Relaxed surfaces of NaAlO2 (P41212)

Miller indices refer to the conventional cell with roughly a = 5.3 Å, c = 7.0 Å. A slab's termination, or an adsorbate's site, needn't be the most stable one. Unless it was free, the lattice is the bulk crystal's, which may come from another functional.

A (100) slab (8 Al, 8 Na and 16 O atoms), relaxed in r2SCAN+rVV10 with the first 16 atoms held:
32
Lattice="5.2766 0 0 0 7.0647 0 0 0 23.9393" pbc="T T F"
O 3.851 2.098 10.048
Al 1.634 5.299 10.336
Na 1.539 1.766 10.431
O 3.355 4.966 10.544
O 0.717 3.865 10.757
Na 4.177 0 10.87
Al 4.272 3.532 10.965
O 1.212 6.732 11.253
O 4.064 3.2 12.687
Al 1.004 0 12.974
Na 1.099 3.532 13.069
O 4.56 0.332 13.182
O 1.921 1.434 13.396
Na 3.738 5.299 13.509
Al 3.643 1.766 13.604
O 1.426 5.631 13.891
O 4.106 3.235 7.399
Na 1.065 3.472 7.428
O 4.51 0.305 8.02
Al 0.902 0.101 8.114
O 1.919 1.441 8.145
Na 3.749 5.221 8.175
Al 3.664 1.862 8.288
O 1.428 5.612 8.576
O 3.849 2.079 15.363
Al 1.613 5.395 15.651
Na 1.527 1.689 15.764
Al 4.374 3.633 15.826
O 3.357 4.973 15.794
O 0.767 3.838 15.919
O 1.17 6.768 16.54
Na 4.212 7.004 16.511

A (101) slab (12 Al, 12 Na and 24 O atoms), relaxed in r2SCAN+rVV10 with the first 18 atoms held:
48
Lattice="5.2766 0 0 0 8.8178 0 0 0 27.0131" pbc="T T F"
O 1.212 2.665 11.148
O 3.851 5.334 11.638
Na 1.539 4.839 11.745
Na 3.738 0.167 12.097
O 1.426 0.204 12.602
Al 1.004 1.902 12.726
O 4.56 2.043 13.091
Al 4.272 5.934 13.23
O 0.717 6.324 13.263
O 3.355 7.335 13.75
Al 1.634 7.726 13.783
O 1.921 2.798 13.922
Al 3.643 2.94 14.287
O 4.064 4.637 14.411
Na 1.099 4.675 14.916
Na 4.177 0.003 15.268
O 1.212 8.326 15.375
O 3.851 2.176 15.865
Na 1.584 0.281 7.096
O 3.828 0.451 7.337
Na 3.849 2.716 7.769
O 1.597 3.022 8.352
Al 0.963 4.474 8.945
Al 4.292 0.196 8.971
O 4.556 4.694 8.992
O 0.759 0.477 9.2
Al 1.734 1.808 9.688
O 1.927 5.671 9.656
O 3.412 1.416 9.937
O 4.087 7.539 9.927
Al 3.663 5.881 9.972
Na 1.121 7.655 10.631
Na 4.142 3.121 11.1
Na 1.504 1.721 15.913
Na 3.76 6.004 16.382
Al 1.025 7.778 17.042
O 0.774 3.426 17.076
O 1.449 6.12 17.086
Al 4.373 3.033 17.325
O 4.565 7.989 17.357
O 3.397 4.364 17.813
O 1.918 0.147 18.021
Al 1.654 4.646 18.042
Al 3.602 0.368 18.068
O 4.235 1.82 18.661
Na 1.21 2.126 19.244
O 1.189 4.391 19.676
Na 4.222 4.56 19.917

A (001) slab (8 Al, 8 Na and 16 O atoms), relaxed in r2SCAN+rVV10:
32
Lattice="5.2766 0 0 0 5.2766 0 0 0 27.8478" pbc="T T F"
O 4.037 3.403 7.44
Na 1.093 3.641 7.514
Al 3.573 1.919 8.036
O 1.936 1.431 8.092
O 4.575 1.188 9.223
Al 1.029 0.95 9.51
Na 4.026 4.335 9.481
O 1.202 4.5 9.798
O 1.464 1.861 10.949
Al 1.611 3.598 11.246
Na 3.806 1.588 11.335
O 3.323 3.859 11.601
O 0.689 4.008 12.684
Na 1.155 1.021 13.046
Al 4.254 4.258 13.03
O 4.093 0.701 13.388
O 3.822 3.339 14.46
Al 3.661 1.62 14.818
Na 1.483 3.659 14.802
O 1.949 1.369 15.164
O 4.592 1.221 16.247
Na 4.109 4.227 16.513
Al 1.028 0.96 16.602
O 1.175 4.499 16.899
O 1.437 1.862 18.05
Al 1.61 3.588 18.338
Na 3.889 1.697 18.367
O 3.34 3.826 18.624
O 0.702 4.069 19.756
Al 4.342 4.557 19.812
Na 1.546 1.002 20.334
O 3.878 0.765 20.408

A (201) slab (20 Al, 20 Na and 40 O atoms), relaxed in r2SCAN+rVV10 with the first 28 atoms held:
80
Lattice="5.2766 0 0 0 15.0825 0 0 0 26.7555" pbc="T T F"
Al 3.643 14.319 11.206
Na 1.099 1.079 11.323
O 0.717 8.817 11.746
Al 4.272 8.433 11.824
O 3.355 9.924 11.931
Al 1.634 10.308 11.852
Na 3.738 2.579 12.353
Al 1.004 4.421 12.47
O 1.426 2.757 12.828
O 4.56 4.659 12.781
O 3.851 14.028 12.935
Na 4.177 11.775 12.971
O 1.212 11.33 13.213
Na 1.539 13.583 13.177
O 4.064 7.519 13.32
O 1.921 5.617 13.367
Al 3.643 5.855 13.678
Na 1.099 7.697 13.795
O 0.717 0.352 14.217
Al 1.634 1.843 14.324
Al 4.272 15.051 14.296
O 3.355 1.459 14.402
Na 3.738 9.197 14.825
Al 1.004 11.039 14.942
O 1.426 9.375 15.299
O 4.56 11.278 15.253
Na 4.177 3.311 15.443
O 3.851 5.564 15.407
Na 3.806 4.181 7.489
Na 1.459 0.496 7.947
O 1.496 4.556 7.904
O 3.752 0.848 8.013
Al 0.936 6.152 8.071
O 4.526 6.33 8.058
Na 3.826 13.706 8.071
O 1.443 13.338 8.326
O 1.928 7.443 8.513
O 4.159 9.331 8.483
Na 1.117 9.711 8.551
Al 3.674 7.733 8.801
Al 4.229 1.746 9.391
O 0.673 2.183 9.376
Al 1.64 3.612 9.416
O 3.347 3.274 9.597
Na 3.792 11.012 9.857
Al 1.043 12.94 9.966
O 4.571 13.14 10.312
O 1.414 11.244 10.376
Na 4.151 5.147 10.476
O 3.825 7.344 10.544
O 1.201 4.737 10.736
Na 1.599 7.019 10.831
O 4.064 0.908 10.96
O 1.911 14.062 11.04
Na 1.451 5.163 15.519
O 1.251 2.847 15.744
O 1.896 12.24 15.892
O 4.065 14.145 15.908
Al 3.619 12.418 16.121
Na 1.169 14.335 16.147
O 0.752 6.966 16.611
Al 4.306 6.682 16.709
O 3.364 8.118 16.793
Al 1.632 8.503 16.811
Na 3.651 0.96 17.128
Al 0.968 2.705 17.464
O 4.512 2.951 17.693
O 1.355 1.042 17.887
O 3.849 12.079 17.899
Na 1.529 11.476 18.125
Al 3.529 4.248 18.176
Na 4.23 9.658 18.171
O 1.861 3.965 18.302
O 4.113 5.818 18.293
O 1.188 9.313 18.265
Na 1.156 6.314 18.746
Al 4.398 13.458 18.704
O 0.79 13.554 19.026
Al 1.731 14.986 19.104
O 3.422 14.75 19.195
